Relaxed surfaces of Al3P2ON7Si (Pm)

Miller indices refer to the conventional cell with roughly a = 7.9 Å, b = 2.9 Å, c = 7.6 Å, beta = 120.0°. A slab's termination, or an adsorbate's site, needn't be the most stable one. Unless it was free, the lattice is the bulk crystal's, which may come from another functional.

A (10-1) slab (6 Al, 14 N, 2 O, 4 P and 2 Si atoms), relaxed in r2SCAN with the first 12 atoms held:
28
Lattice="2.9058 0 0 0 7.8113 0 0 0 26.5597" pbc="T T F"
N 1.453 7.771 11.03
O 0 2.578 11.282
N 1.453 5.107 11.27
Al 1.453 1.674 11.713
P 1.453 6.491 12.045
N 0 6.599 12.951
N 1.453 1.653 13.609
P 0 1.573 14.549
Al 0 6.333 14.836
N 1.453 5.415 15.353
N 0 0.283 15.462
N 0 2.961 15.454
N 1.453 5.364 7.038
P 0 5.281 7.795
Al 0 2.229 8.515
N 1.453 1.245 8.643
N 0 3.972 8.797
N 0 6.618 8.88
Si 1.453 7.486 9.286
Al 0 4.307 10.577
Si 1.453 3.78 15.968
Al 0 0.693 17.314
Al 1.453 5.817 17.48
N 1.453 4.069 17.62
O 0 6.731 17.787
N 1.453 1.493 17.913
P 1.453 2.862 18.827
N 0 3.018 19.567
